Relaxed surfaces of Zr2TaSi2 (P4/mbm)

Miller indices refer to the conventional cell with roughly a = 6.9 Å, c = 3.7 Å. A slab's termination, or an adsorbate's site, needn't be the most stable one. Unless it was free, the lattice is the bulk crystal's, which may come from another functional.

A (001) slab (12 Si, 6 Ta and 12 Zr atoms), relaxed in r2SCAN with the first 14 atoms held:
30
Lattice="6.857 0 0 0 6.857 0 0 0 24.3689" pbc="T T F"
Zr 2.239 1.189 6.342
Zr 5.668 2.239 6.342
Zr 1.189 4.618 6.342
Zr 4.618 5.668 6.342
Si 4.286 0.857 8.119
Si 0.857 2.571 8.119
Si 6 4.286 8.119
Si 2.571 6 8.119
Ta 0 0 8.15
Ta 3.429 3.429 8.15
Zr 2.228 1.201 9.998
Zr 5.656 2.228 9.998
Zr 1.201 4.629 9.998
Zr 4.629 5.656 9.998
Ta 0 0 11.9
Si 4.286 0.857 11.862
Si 0.857 2.572 11.862
Ta 3.429 3.429 11.9
Si 6 4.286 11.862
Si 2.572 6 11.862
Zr 2.223 1.206 13.743
Zr 5.651 2.223 13.743
Zr 1.206 4.634 13.743
Zr 4.634 5.651 13.743
Ta 0 0 15.381
Ta 3.429 3.429 15.381
Si 4.286 0.858 15.656
Si 0.858 2.571 15.656
Si 5.999 4.286 15.656
Si 2.571 5.999 15.656

A (001) slab (12 Si, 6 Ta and 12 Zr atoms), relaxed in r2SCAN with the first 16 atoms held:
30
Lattice="6.857 0 0 0 6.857 0 0 0 24.3689" pbc="T T F"
Si 4.287 0.859 6.213
Si 0.859 2.57 6.213
Si 5.998 4.287 6.213
Si 2.57 5.998 6.213
Ta 0 0 6.474
Ta 3.429 3.429 6.474
Zr 2.225 1.204 8.125
Zr 5.653 2.225 8.125
Zr 1.204 4.632 8.125
Zr 4.632 5.653 8.125
Ta 0 0 9.998
Si 4.288 0.86 9.998
Si 0.86 2.569 9.998
Ta 3.429 3.429 9.998
Si 5.997 4.288 9.998
Si 2.569 5.997 9.998
Zr 2.228 1.201 11.871
Zr 5.656 2.228 11.871
Zr 1.201 4.629 11.871
Zr 4.629 5.656 11.871
Ta 0 0 13.718
Ta 3.429 3.429 13.718
Si 4.286 0.857 13.75
Si 0.857 2.571 13.75
Si 6 4.286 13.75
Si 2.571 6 13.75
Zr 2.239 1.189 15.527
Zr 5.668 2.239 15.527
Zr 1.189 4.618 15.527
Zr 4.618 5.668 15.527

A (001) slab with H added as an adsorbate (1 H, 12 Si, 6 Ta and 12 Zr atoms), relaxed in r2SCAN with the first 16 atoms held:
31
Lattice="6.857 0 0 0 6.857 0 0 0 24.3689" pbc="T T F"
Si 4.287 0.859 6.213
Si 0.859 2.57 6.213
Si 5.998 4.287 6.213
Si 2.57 5.998 6.213
Ta 0 0 6.474
Ta 3.429 3.429 6.474
Zr 2.225 1.204 8.125
Zr 5.653 2.225 8.125
Zr 1.204 4.632 8.125
Zr 4.632 5.653 8.125
Ta 0 0 9.998
Si 4.288 0.86 9.998
Si 0.86 2.569 9.998
Ta 3.429 3.429 9.998
Si 5.997 4.288 9.998
Si 2.569 5.997 9.998
Zr 2.233 1.209 11.869
Zr 5.657 2.229 11.877
Zr 1.191 4.62 11.864
Zr 4.638 5.661 11.869
Ta 0 0.009 13.729
Ta 3.437 3.429 13.728
Si 2.567 5.996 13.68
Si 4.283 0.855 13.77
Si 0.87 2.58 13.763
Si 6.008 4.299 13.763
Zr 2.196 1.1 15.535
Zr 5.683 2.255 15.52
Zr 1.238 4.667 15.528
Zr 4.528 5.625 15.535
H 2.653 6.082 16.575

A (001) slab with H added as an adsorbate (1 H, 12 Si, 6 Ta and 12 Zr atoms), relaxed in r2SCAN with the first 16 atoms held:
31
Lattice="6.857 0 0 0 6.857 0 0 0 24.3689" pbc="T T F"
Si 4.287 0.859 6.213
Si 0.859 2.57 6.213
Si 5.998 4.287 6.213
Si 2.57 5.998 6.213
Ta 0 0 6.474
Ta 3.429 3.429 6.474
Zr 2.225 1.204 8.125
Zr 5.653 2.225 8.125
Zr 1.204 4.632 8.125
Zr 4.632 5.653 8.125
Ta 0 0 9.998
Si 4.288 0.86 9.998
Si 0.86 2.569 9.998
Ta 3.429 3.429 9.998
Si 5.997 4.288 9.998
Si 2.569 5.997 9.998
Zr 2.228 1.2 11.867
Zr 5.661 2.233 11.869
Zr 1.196 4.624 11.869
Zr 4.629 5.657 11.867
Ta 0 0 13.731
Si 4.29 0.861 13.729
Ta 3.429 3.429 13.731
Si 2.567 5.996 13.729
Si 0.863 2.565 13.755
Si 5.994 4.292 13.755
Zr 2.275 1.153 15.511
Zr 5.673 2.244 15.539
Zr 1.184 4.613 15.539
Zr 4.582 5.704 15.511
H 0 3.429 16.754

A (001) slab with H added as an adsorbate (1 H, 12 Si, 6 Ta and 12 Zr atoms), relaxed in r2SCAN with the first 16 atoms held:
31
Lattice="6.857 0 0 0 6.857 0 0 0 24.3689" pbc="T T F"
Si 4.287 0.859 6.213
Si 0.859 2.57 6.213
Si 5.998 4.287 6.213
Si 2.57 5.998 6.213
Ta 0 0 6.474
Ta 3.429 3.429 6.474
Zr 2.225 1.204 8.125
Zr 5.653 2.225 8.125
Zr 1.204 4.632 8.125
Zr 4.632 5.653 8.125
Ta 0 0 9.998
Si 4.288 0.86 9.998
Si 0.86 2.569 9.998
Ta 3.429 3.429 9.998
Si 5.997 4.288 9.998
Si 2.569 5.997 9.998
Zr 2.231 1.196 11.868
Zr 5.661 2.232 11.869
Zr 1.197 4.626 11.871
Zr 4.625 5.659 11.871
Ta 6.854 0 13.728
Si 4.279 0.865 13.736
Si 0.862 2.571 13.742
Ta 3.428 3.43 13.741
Si 5.993 4.28 13.748
Si 2.569 5.997 13.753
Zr 2.263 1.208 15.522
Zr 5.669 2.234 15.519
Zr 1.193 4.596 15.522
Zr 4.619 5.681 15.52
H 6.732 0.017 15.682

A (001) slab with OH added as an adsorbate (1 H, 1 O, 12 Si, 6 Ta and 12 Zr atoms), relaxed in r2SCAN with the first 16 atoms held:
32
Lattice="6.857 0 0 0 6.857 0 0 0 24.3689" pbc="T T F"
Si 4.287 0.859 6.213
Si 0.859 2.57 6.213
Si 5.998 4.287 6.213
Si 2.57 5.998 6.213
Ta 0 0 6.474
Ta 3.429 3.429 6.474
Zr 2.225 1.204 8.125
Zr 5.653 2.225 8.125
Zr 1.204 4.632 8.125
Zr 4.632 5.653 8.125
Ta 0 0 9.998
Si 4.288 0.86 9.998
Si 0.86 2.569 9.998
Ta 3.429 3.429 9.998
Si 5.997 4.288 9.998
Si 2.569 5.997 9.998
Zr 2.235 1.21 11.869
Zr 5.657 2.228 11.877
Zr 1.191 4.619 11.859
Zr 4.639 5.664 11.869
Ta 0.004 0.013 13.73
Ta 3.441 3.433 13.73
Si 2.564 5.993 13.67
Si 4.282 0.854 13.786
Si 0.872 2.581 13.753
Si 6.009 4.301 13.753
Zr 2.169 1.086 15.545
Zr 5.699 2.272 15.517
Zr 1.228 4.658 15.538
Zr 4.515 5.597 15.546
O 2.625 6.054 16.811
H 2.618 6.047 17.774

A (001) slab with OH added as an adsorbate (1 H, 1 O, 12 Si, 6 Ta and 12 Zr atoms), relaxed in r2SCAN with the first 16 atoms held:
32
Lattice="6.857 0 0 0 6.857 0 0 0 24.3689" pbc="T T F"
Si 4.287 0.859 6.213
Si 0.859 2.57 6.213
Si 5.998 4.287 6.213
Si 2.57 5.998 6.213
Ta 0 0 6.474
Ta 3.429 3.429 6.474
Zr 2.225 1.204 8.125
Zr 5.653 2.225 8.125
Zr 1.204 4.632 8.125
Zr 4.632 5.653 8.125
Ta 0 0 9.998
Si 4.288 0.86 9.998
Si 0.86 2.569 9.998
Ta 3.429 3.429 9.998
Si 5.997 4.288 9.998
Si 2.569 5.997 9.998
Zr 2.228 1.2 11.863
Zr 5.665 2.236 11.872
Zr 1.193 4.621 11.872
Zr 4.629 5.657 11.863
Si 4.292 0.864 13.714
Si 2.565 5.993 13.714
Ta 0 0 13.755
Si 0.865 2.563 13.756
Ta 3.429 3.429 13.755
Si 5.992 4.294 13.756
Zr 2.301 1.128 15.508
Zr 4.556 5.729 15.508
Zr 5.662 2.234 15.554
Zr 1.195 4.623 15.554
O 0 3.429 16.985
H 0 3.429 17.946
